Relaxed structures: I4/mmm WSi2(001) on P4mm BaTiO3(100)

8 cells of WSi2(001) on 5 of BaTiO3(100), with [1-10] along [02-1]; the film is strained by −0.4% and −1.9% in the plane and +0.6% along its normal. The learned potential PET-MAD placed the film on the substrate, for up to three pairs of terminations. DFT then relaxed up to 6 Å on each side of the interface, with the rest of the substrate held and the rest of the film rigid, and the same atoms of each slab alone.

The interface (25 Ba, 75 O, 48 Si, 25 Ti and 24 W atoms), relaxed in r2SCAN+rVV10:
197
Lattice="-7.9523 4.0379 0 -3.9762 -8.0758 0 0 0 44.8" pbc="T T F"
Ba -3.967 -8.055 7.212
O -5.971 -6.108 7.167
Ba -7.943 -4.018 7.212
Ba -3.967 -4.018 7.212
O -9.947 -2.07 7.167
O -5.971 -2.07 7.167
O -1.995 -2.07 7.167
Ba -7.943 0.02 7.212
Ba -3.966 0.02 7.212
O -5.971 1.968 7.167
O -3.985 -6.096 9.077
Ti -5.949 -6.001 9.06
O -9.943 -4.107 9.07
O -5.966 -4.107 9.07
O -7.961 -2.058 9.077
O -3.985 -2.058 9.077
Ti -9.925 -1.964 9.06
Ti -5.949 -1.964 9.06
Ti -1.972 -1.964 9.06
O -9.943 -0.069 9.07
O -5.966 -0.069 9.07
O -1.99 -0.069 9.07
O -7.961 1.98 9.077
O -3.985 1.98 9.077
Ti -5.949 2.074 9.06
Ba -3.973 -8.062 11.117
O -5.966 -6.103 11.107
Ba -7.949 -4.024 11.117
Ba -3.973 -4.024 11.117
O -9.943 -2.065 11.107
O -5.966 -2.065 11.107
O -1.99 -2.065 11.107
Ba -7.949 0.014 11.117
Ba -3.973 0.014 11.117
O -5.966 1.973 11.107
O -3.976 -6.101 13.077
Ti -5.964 -5.989 13.077
O -9.94 -4.123 13.077
O -5.964 -4.123 13.077
O -7.952 -2.064 13.077
O -3.976 -2.063 13.077
Ti -9.94 -1.951 13.077
Ti -5.964 -1.951 13.077
Ti -1.988 -1.951 13.077
O -9.94 -0.085 13.077
O -5.964 -0.085 13.077
O -1.988 -0.085 13.077
O -7.952 1.974 13.077
O -3.976 1.974 13.077
Ti -5.964 2.087 13.077
Ba -3.976 -8.063 15.065
O -5.964 -6.101 15.065
Ba -7.952 -4.025 15.065
Ba -3.976 -4.025 15.065
O -9.94 -2.064 15.065
O -5.964 -2.063 15.065
O -1.988 -2.063 15.065
Ba -7.952 0.013 15.065
Ba -3.976 0.013 15.065
O -5.964 1.974 15.065
O -3.976 -6.101 17.054
Ti -5.964 -5.989 17.054
O -9.94 -4.123 17.054
O -5.964 -4.123 17.054
O -7.952 -2.064 17.054
O -3.976 -2.063 17.054
Ti -9.94 -1.951 17.054
Ti -5.964 -1.951 17.054
Ti -1.988 -1.951 17.054
O -9.94 -0.085 17.054
O -5.964 -0.085 17.054
O -1.988 -0.085 17.054
O -7.952 1.974 17.054
O -3.976 1.974 17.054
Ti -5.964 2.087 17.054
Ba -3.976 -8.063 19.042
O -5.964 -6.101 19.042
Ba -7.952 -4.025 19.042
Ba -3.976 -4.025 19.042
O -9.94 -2.064 19.042
O -5.964 -2.063 19.042
O -1.988 -2.063 19.042
Ba -7.952 0.013 19.042
Ba -3.976 0.013 19.042
O -5.964 1.974 19.042
Ti -5.988 -2.039 20.896
Ti -5.971 2.017 20.922
Ti -5.959 -6.106 21.022
Ti -9.952 -2.016 21.023
Ti -1.985 -2.029 20.992
O -1.976 -0.028 21.047
O -3.947 -6.098 21.075
O -9.94 -4.153 21.073
O -5.982 -4.004 21.052
O -7.916 -2.043 21.064
O -3.992 -2.04 21.06
O -9.95 -0.073 21.08
O -5.983 -0.045 21.059
O -7.964 1.97 21.075
O -4.013 1.983 21.077
Ba -4.068 -4.024 22.947
Ba -4.008 -0.022 22.896
O -5.957 -6.015 22.959
Ba -7.914 -4.057 23.045
Ba -7.978 -0.051 23.006
Ba -7.917 3.951 23.03
O -9.791 -2.212 23.073
O -2.029 -2.051 23.08
O -5.929 -1.972 23.423
O -6.106 1.876 23.36
O -4.062 -6.032 24.772
O -2.042 -4.066 24.81
O -2.149 -0.089 24.811
Ti -6.033 -6.389 24.901
O -7.856 -5.973 24.899
Ti -10.248 -1.792 24.926
Ti -2.069 -2.078 24.953
Ti -5.679 1.898 25.142
Ti -5.889 -1.907 25.259
O -9.81 -4.289 25.548
O -5.118 -0.017 25.535
O -8.216 2.12 25.524
O -6.41 -3.718 25.624
O -3.929 -2.452 25.554
O -7.593 -1.113 25.622
Si -9.731 -4.445 27.25
Si -4.689 0.079 27.213
Si -8.409 2.382 27.217
Si -5.491 -6.686 27.329
Si -6.521 -3.804 27.311
Si -3.755 -2.718 27.264
Si -7.636 -0.74 27.278
Si -10.564 -1.803 27.38
W -2.624 -0.758 28.515
W -6.509 1.349 28.484
W -7.614 -5.768 28.614
W -5.65 -1.746 28.611
W -9.565 0.34 28.622
W -4.561 -4.709 28.663
W -11.603 -3.736 28.686
W -8.545 -2.741 28.669
Si -5.64 -6.747 29.872
Si -9.568 -4.749 29.891
Si -6.595 -3.775 29.917
Si -3.614 -2.702 29.897
Si -10.534 -1.713 29.906
Si -7.585 -0.671 29.888
Si -4.591 0.266 29.859
Si -8.571 2.308 29.876
Si -7.594 -5.763 31.19
Si -4.596 -4.749 31.21
Si -11.563 -3.737 31.218
Si -8.572 -2.728 31.209
Si -5.605 -1.723 31.21
Si -2.608 -0.711 31.191
Si -9.574 0.304 31.195
Si -6.579 1.312 31.196
W -5.596 -6.766 32.515
W -9.572 -4.747 32.515
W -6.59 -3.738 32.515
W -3.607 -2.728 32.515
W -10.566 -1.719 32.515
W -7.584 -0.709 32.515
W -4.601 0.3 32.515
W -8.578 2.319 32.515
Si -7.584 -5.758 33.815
Si -4.601 -4.749 33.815
Si -11.56 -3.739 33.815
Si -8.578 -2.73 33.815
Si -5.595 -1.721 33.815
Si -2.613 -0.711 33.815
Si -9.572 0.298 33.815
Si -6.589 1.308 33.815
Si -5.593 -6.769 35.127
Si -9.57 -4.75 35.127
Si -6.588 -3.74 35.127
Si -3.605 -2.731 35.127
Si -10.564 -1.721 35.127
Si -7.582 -0.712 35.127
Si -4.599 0.297 35.127
Si -8.575 2.316 35.127
W -7.582 -5.758 36.375
W -4.6 -4.749 36.375
W -11.558 -3.739 36.375
W -8.576 -2.73 36.375
W -5.594 -1.72 36.375
W -2.612 -0.711 36.375
W -9.57 0.299 36.375
W -6.588 1.308 36.375
Si -5.591 -6.768 37.684
Si -9.567 -4.749 37.684
Si -6.585 -3.739 37.684
Si -3.603 -2.73 37.684
Si -10.561 -1.72 37.684
Si -7.579 -0.711 37.684
Si -4.597 0.298 37.684
Si -8.573 2.317 37.684

The strained slab of I4/mmm WSi2(001) alone (48 Si and 24 W atoms), relaxed in r2SCAN+rVV10:
72
Lattice="-7.9523 4.0379 0 -3.9762 -8.0758 0 0 0 24" pbc="T T F"
Si -5.617 -6.87 6.842
Si -9.594 -4.851 6.842
Si -6.612 -3.842 6.842
Si -3.63 -2.832 6.842
Si -10.588 -1.823 6.842
Si -7.606 -0.813 6.842
Si -4.624 0.196 6.842
Si -8.6 2.215 6.842
W -7.606 -5.861 8.116
W -4.624 -4.851 8.116
W -11.582 -3.842 8.116
W -8.6 -2.832 8.116
W -5.618 -1.823 8.116
W -2.635 -0.813 8.116
W -9.594 0.196 8.116
W -6.612 1.206 8.116
Si -5.618 -6.87 9.379
Si -9.594 -4.851 9.379
Si -6.612 -3.842 9.379
Si -3.63 -2.832 9.379
Si -10.588 -1.823 9.379
Si -7.606 -0.813 9.379
Si -4.624 0.196 9.379
Si -8.6 2.215 9.379
Si -7.606 -5.859 10.679
Si -4.624 -4.85 10.679
Si -11.582 -3.84 10.679
Si -8.6 -2.831 10.679
Si -5.618 -1.821 10.679
Si -2.636 -0.812 10.679
Si -9.595 0.198 10.679
Si -6.612 1.207 10.679
W -5.618 -6.868 11.999
W -9.595 -4.849 11.999
W -6.612 -3.84 11.999
W -3.63 -2.831 11.999
W -10.589 -1.821 11.999
W -7.606 -0.812 11.999
W -4.624 0.198 11.999
W -8.6 2.217 11.999
Si -7.606 -5.861 13.299
Si -4.624 -4.851 13.299
Si -11.582 -3.842 13.299
Si -8.6 -2.832 13.299
Si -5.618 -1.823 13.299
Si -2.636 -0.813 13.299
Si -9.594 0.196 13.299
Si -6.612 1.206 13.299
Si -5.616 -6.871 14.612
Si -9.592 -4.852 14.612
Si -6.61 -3.843 14.612
Si -3.628 -2.833 14.612
Si -10.586 -1.824 14.612
Si -7.604 -0.814 14.612
Si -4.622 0.195 14.612
Si -8.598 2.214 14.612
W -7.605 -5.86 15.86
W -4.623 -4.851 15.86
W -11.581 -3.841 15.86
W -8.599 -2.832 15.86
W -5.617 -1.822 15.86
W -2.635 -0.813 15.86
W -9.593 0.197 15.86
W -6.611 1.206 15.86
Si -5.614 -6.87 17.168
Si -9.59 -4.851 17.168
Si -6.608 -3.842 17.168
Si -3.626 -2.832 17.168
Si -10.584 -1.823 17.168
Si -7.602 -0.813 17.168
Si -4.62 0.196 17.168
Si -8.596 2.215 17.168

The interface (25 Ba, 75 O, 48 Si, 25 Ti and 24 W atoms), relaxed in r2SCAN+rVV10:
197
Lattice="-7.9523 4.0379 0 -3.9762 -8.0758 0 0 0 44.8" pbc="T T F"
O -3.88 -6.147 6.751
O -9.894 -4.188 6.773
O -5.917 -4.189 6.773
O -7.856 -2.109 6.751
O -3.88 -2.109 6.751
O -9.893 -0.151 6.773
O -5.917 -0.151 6.773
O -1.941 -0.151 6.773
O -7.856 1.929 6.751
O -3.88 1.929 6.751
Ti -6.04 -5.98 6.884
Ti -10.016 -1.942 6.884
Ti -6.04 -1.942 6.884
Ti -2.064 -1.942 6.884
Ti -6.04 2.096 6.884
Ba -7.971 -4.029 8.684
Ba -3.995 -4.029 8.684
Ba -7.971 0.009 8.684
Ba -3.995 0.009 8.684
Ba -0.019 0.009 8.684
O -5.942 -6.109 8.764
O -9.918 -2.072 8.764
O -5.942 -2.072 8.764
O -1.966 -2.072 8.764
O -5.942 1.966 8.764
O -3.928 -6.114 10.751
Ti -6.033 -5.975 10.769
O -9.921 -4.141 10.754
O -5.945 -4.141 10.754
O -7.904 -2.076 10.751
O -3.928 -2.076 10.751
Ti -10.009 -1.937 10.769
Ti -6.033 -1.937 10.769
Ti -2.057 -1.937 10.769
O -9.921 -0.103 10.754
O -5.945 -0.103 10.754
O -1.969 -0.103 10.754
O -7.904 1.962 10.751
O -3.928 1.962 10.751
Ti -6.033 2.101 10.769
Ba -3.976 -8.063 12.737
O -5.964 -6.101 12.737
Ba -7.952 -4.025 12.737
Ba -3.976 -4.025 12.737
O -9.94 -2.064 12.737
O -5.964 -2.063 12.737
O -1.988 -2.063 12.737
Ba -7.952 0.013 12.737
Ba -3.976 0.013 12.737
O -5.964 1.974 12.737
O -3.976 -6.101 14.725
Ti -5.964 -5.989 14.725
O -9.94 -4.123 14.725
O -5.964 -4.123 14.725
O -7.952 -2.064 14.725
O -3.976 -2.063 14.725
Ti -9.94 -1.951 14.725
Ti -5.964 -1.951 14.725
Ti -1.988 -1.951 14.725
O -9.94 -0.085 14.725
O -5.964 -0.085 14.725
O -1.988 -0.085 14.725
O -7.952 1.974 14.725
O -3.976 1.974 14.725
Ti -5.964 2.087 14.725
Ba -3.976 -8.063 16.713
O -5.964 -6.101 16.713
Ba -7.952 -4.025 16.713
Ba -3.976 -4.025 16.713
O -9.94 -2.064 16.713
O -5.964 -2.063 16.713
O -1.988 -2.063 16.713
Ba -7.952 0.013 16.713
Ba -3.976 0.013 16.713
O -5.964 1.974 16.713
O -3.976 -6.101 18.701
Ti -5.964 -5.989 18.701
O -9.94 -4.123 18.701
O -5.964 -4.123 18.701
O -7.952 -2.064 18.701
O -3.976 -2.063 18.701
Ti -9.94 -1.951 18.701
Ti -5.964 -1.951 18.701
Ti -1.988 -1.951 18.701
O -9.94 -0.085 18.701
O -5.964 -0.085 18.701
O -1.988 -0.085 18.701
O -7.952 1.974 18.701
O -3.976 1.974 18.701
Ti -5.964 2.087 18.701
Ba -3.975 -8.066 20.67
O -5.965 -6.1 20.682
Ba -7.954 -4.027 20.669
Ba -3.975 -4.027 20.67
O -9.948 -2.064 20.66
O -5.964 -2.073 20.659
O -1.988 -2.059 20.662
Ba -7.953 0.009 20.664
Ba -3.977 0.008 20.67
O -5.958 1.973 20.66
O -3.987 -6.099 22.699
Ti -5.966 -6.007 22.717
O -9.941 -4.108 22.688
O -5.965 -4.118 22.704
O -7.957 -2.059 22.678
O -3.975 -2.058 22.682
Ti -9.942 -1.963 22.72
Ti -5.966 -1.968 22.718
Ti -1.988 -1.963 22.718
O -9.945 -0.065 22.687
O -5.962 -0.071 22.683
O -1.988 -0.062 22.704
O -7.951 1.982 22.679
O -3.968 1.977 22.698
Ti -5.963 2.072 22.717
Ba -7.946 0.018 24.547
Ba -3.965 -8.052 24.6
Ba -7.973 -4.037 24.588
Ba -3.986 -4.014 24.595
O -9.942 -2.064 24.594
O -5.967 -2.068 24.59
O -1.986 -2.063 24.599
Ba -3.969 -0.008 24.593
O -5.962 1.97 24.593
O -5.966 -6.106 24.664
Si -6.053 -6.222 27.715
Si -3.037 -5.267 27.755
Si -10.024 -4.224 27.752
Si -7.012 -3.156 27.773
Si -4.073 -2.18 27.75
Si -1.127 -1.237 27.75
Si -8.056 -0.191 27.837
Si -5.111 0.874 27.765
W -4.069 -7.25 29.011
W -8.043 -5.218 29.024
W -5.057 -4.207 29.02
W -3.082 -0.175 29.014
W -2.09 -3.228 29.058
W -9.023 -2.204 29.068
W -6.056 -1.166 29.069
W -7.073 1.843 29.061
Si -6.055 -6.233 30.284
Si -3.08 -5.242 30.3
Si -10.035 -4.219 30.299
Si -7.038 -3.206 30.306
Si -4.069 -2.192 30.301
Si -1.105 -1.186 30.296
Si -8.05 -0.179 30.33
Si -5.063 0.849 30.302
Si -4.072 -7.245 31.599
Si -8.045 -5.224 31.601
Si -5.063 -4.216 31.599
Si -2.087 -3.207 31.607
Si -9.04 -2.201 31.609
Si -6.056 -1.185 31.609
Si -3.077 -0.175 31.6
Si -7.055 1.845 31.607
W -6.059 -6.234 32.925
W -3.077 -5.225 32.925
W -10.035 -4.215 32.925
W -7.053 -3.206 32.925
W -4.071 -2.196 32.925
W -1.089 -1.187 32.925
W -8.047 -0.177 32.925
W -5.065 0.832 32.925
Si -4.071 -7.245 34.224
Si -8.047 -5.226 34.224
Si -5.065 -4.217 34.224
Si -2.083 -3.207 34.224
Si -9.041 -2.198 34.224
Si -6.059 -1.188 34.224
Si -3.077 -0.179 34.224
Si -7.053 1.84 34.224
Si -6.057 -6.237 35.536
Si -3.075 -5.227 35.536
Si -10.033 -4.218 35.536
Si -7.051 -3.208 35.536
Si -4.069 -2.199 35.536
Si -1.087 -1.189 35.536
Si -8.045 -0.18 35.536
Si -5.063 0.83 35.536
W -4.069 -7.245 36.785
W -8.045 -5.226 36.785
W -5.063 -4.216 36.785
W -2.081 -3.207 36.785
W -9.039 -2.198 36.785
W -6.057 -1.188 36.785
W -3.075 -0.179 36.785
W -7.051 1.84 36.785
Si -6.054 -6.236 38.093
Si -3.072 -5.226 38.093
Si -10.03 -4.217 38.093
Si -7.048 -3.207 38.093
Si -4.066 -2.198 38.093
Si -1.084 -1.188 38.093
Si -8.042 -0.179 38.093
Si -5.06 0.831 38.093
